Relaxed structures from a DFT study of gaseous MgCl(NMe2); name: chloro(dimethylamido)magnesium

They can include metastable forms and fragments. An ion may have rearranged or come apart. Learned potentials proposed many of the starting structures.

The neutral form of MgCl(NMe2) (2 C, 1 Cl, 6 H, 1 Mg and 1 N atoms, singlet), relaxed in ωB97X-D3(BJ):
11
pbc="F F F"
Mg -1.647 0.994 -0.754
Cl -3.385 2.043 -1.552
C -0.123 -0.631 1.191
N -0.147 0.089 -0.066
C 1.14 0.017 -0.724
H 0.627 -0.222 1.888
H -1.094 -0.582 1.698
H 0.117 -1.697 1.053
H 1.132 0.559 -1.677
H 1.435 -1.022 -0.945
H 1.945 0.453 -0.11

The cation of MgCl(NMe2) (2 C, 1 Cl, 6 H, 1 Mg and 1 N atoms, charge +1, doublet), relaxed in ωB97X-D3(BJ):
11
pbc="F F F"
Mg -1.728 1.044 -0.786
Cl -3.429 2.074 -1.546
C -0.129 -0.675 1.195
N -0.099 0.058 -0.048
C 1.177 0.039 -0.721
H 0.758 -0.447 1.797
H -1.033 -0.466 1.766
H -0.094 -1.75 0.967
H 1.1 0.408 -1.744
H 1.603 -0.97 -0.714
H 1.873 0.685 -0.166

The anion of MgCl(NMe2) (2 C, 1 Cl, 6 H, 1 Mg and 1 N atoms, charge -1, doublet), relaxed in ωB97X-D3(BJ):
11
pbc="F F F"
Mg -0.28 0.623 2.145
Cl -1.998 2.176 2.275
C 1.104 -0.99 -0.033
N 0.103 -0.031 0.336
C -0.623 0.412 -0.823
H 0.677 -1.892 -0.52
H 1.661 -1.332 0.847
H 1.846 -0.583 -0.752
H -1.131 -0.42 -1.354
H -1.391 1.14 -0.544
H 0.033 0.895 -1.578
